Relaxed crystal structures

Li2MgGeSe4 (Pmn21), relaxed in PBE:
{"group": "Pmn2_1", "cell": {"a": 8.148, "b": 7.263, "c": 6.725}, "sites": [["Li", "4b", 0.2451, 0.3273, 0.995], ["Mg", "2a", 0.5, 0.8526, 0.9888], ["Ge", "2a", 0, 0.8296, -0.0049], ["Se", "4b", 0.237, 0.667, 0.8767], ["Se", "2a", 0, 0.1396, 0.8782], ["Se", "2a", 0.5, 0.1837, 0.8508]]}

Cs2GeSe3 (C2/m), relaxed in PBE:
{"group": "C2/m", "cell": {"a": 14.742, "b": 7.547, "c": 10.741, "beta": 125.29}, "sites": [["Cs", "4i", 0.3065, 0.5, 0.1777], ["Cs", "4i", 0.0858, 0.5, 0.3679], ["Ge", "4i", 0.1161, 0, 0.1789], ["Se", "4i", 0.2915, 0, 0.2248], ["Se", "4i", 0.1102, 0, 0.391], ["Se", "4g", 0, 0.2401, 0]]}

CsAlGeSe4 (I222), relaxed in PBE:
{"group": "I222", "cell": {"a": 9.161, "b": 9.155, "c": 6.229}, "sites": [["Cs", "2a", 0, 0, 0], ["Al", "2b", 0.5, 0, 0], ["Ge", "2d", 0, 0.5, 0], ["Se", "8k", 0.3592, 0.1427, 0.2537]]}

Cs2Ge2SiSe5 (P-421m), relaxed in PBE:
{"group": "P-42_1m", "cell": {"a": 9.854, "c": 7.73}, "sites": [["Cs", "4e", 0.2418, 0.2582, 0.3731], ["Si", "2a", 0, 0, 0], ["Ge", "4e", 0.1273, 0.3727, 0.9454], ["Se", "2c", 0.5, 0, 0.2838], ["Se", "8f", 0.1047, 0.1392, 0.8028]]}

GeSi2Se4S2 (Fdd2), relaxed in PBE:
{"group": "Fdd2", "cell": {"a": 10.999, "b": 23.302, "c": 8.766}, "sites": [["Ge", "8a", 0, 0, 0], ["Si", "16b", 0.1317, 0.135, 0.0261], ["S", "16b", 0.0408, 0.0726, 0.1661], ["Se", "16b", 0.1797, 0.9738, 0.8615], ["Se", "16b", 0.0899, 0.1267, 0.7687]]}

Cs2MgGeSe4 (C2), relaxed in PBE:
{"group": "C2", "cell": {"a": 8.087, "b": 12.731, "c": 6.356, "beta": 113.19}, "sites": [["Cs", "2a", 0, 0.357, 0], ["Cs", "2b", 0, 0.6375, 0.5], ["Ge", "2a", 0, -0.0066, 0], ["Mg", "2b", 0, 0.0016, 0.5], ["Se", "4c", 0.1853, 0.1016, 0.8738], ["Se", "4c", 0.184, 0.8914, 0.3246]]}

KMgGeSe3 (Cm), relaxed in PBE:
{"group": "Cm", "cell": {"a": 6.778, "b": 11.782, "c": 8.738, "beta": 104.86}, "sites": [["K", "4b", 0.167, 0.3311, 0.5], ["Mg", "4b", 0.0023, 0.3327, -0.0029], ["Ge", "2a", 0.0527, 0, 0.1488], ["Ge", "2a", 0.9579, 0, 0.8659], ["Se", "2a", 0.4179, 0, 0.2049], ["Se", "4b", 0.8978, 0.1723, 0.2058], ["Se", "2a", 0.5919, 0, 0.7906], ["Se", "4b", 0.107, 0.1711, 0.7978]]}

KCaGeSe3 (Cm), relaxed in PBE:
{"group": "Cm", "cell": {"a": 7.09, "b": 12.274, "c": 8.837, "beta": 105.06}, "sites": [["K", "4b", 0.167, 0.3293, 0.5], ["Ca", "4b", 0.0023, 0.3335, -0.0034], ["Ge", "2a", 0.0533, 0, 0.1495], ["Ge", "2a", 0.9605, 0, 0.8647], ["Se", "2a", 0.4034, 0, 0.2184], ["Se", "4b", 0.9097, 0.1639, 0.2167], ["Se", "2a", 0.6103, 0, 0.7804], ["Se", "4b", 0.0957, 0.1626, 0.7849]]}

CsCaGeSe3 (Cm), relaxed in PBE:
{"group": "Cm", "cell": {"a": 7.155, "b": 12.405, "c": 9.472, "beta": 103.98}, "sites": [["Cs", "4b", 0.167, 0.3297, 0.5], ["Ca", "4b", 0.0047, 0.3332, 0.9975], ["Ge", "2a", 0.0502, 0, 0.1361], ["Ge", "2a", 0.9654, 0, 0.8726], ["Se", "2a", 0.3955, 0, 0.2009], ["Se", "4b", 0.9069, 0.1622, 0.1993], ["Se", "2a", 0.619, 0, 0.7996], ["Se", "4b", 0.1036, 0.1611, 0.8006]]}

CsCaGeSe3 (P-31m), relaxed in PBE:
{"group": "P-31m", "cell": {"a": 7.155, "c": 9.191}, "sites": [["Cs", "2d", "1/3", "2/3", 0.5], ["Ca", "2c", "1/3", "2/3", 0], ["Ge", "2e", 0, 0, 0.1322], ["Se", "6k", 0.3239, 0, 0.1997]]}
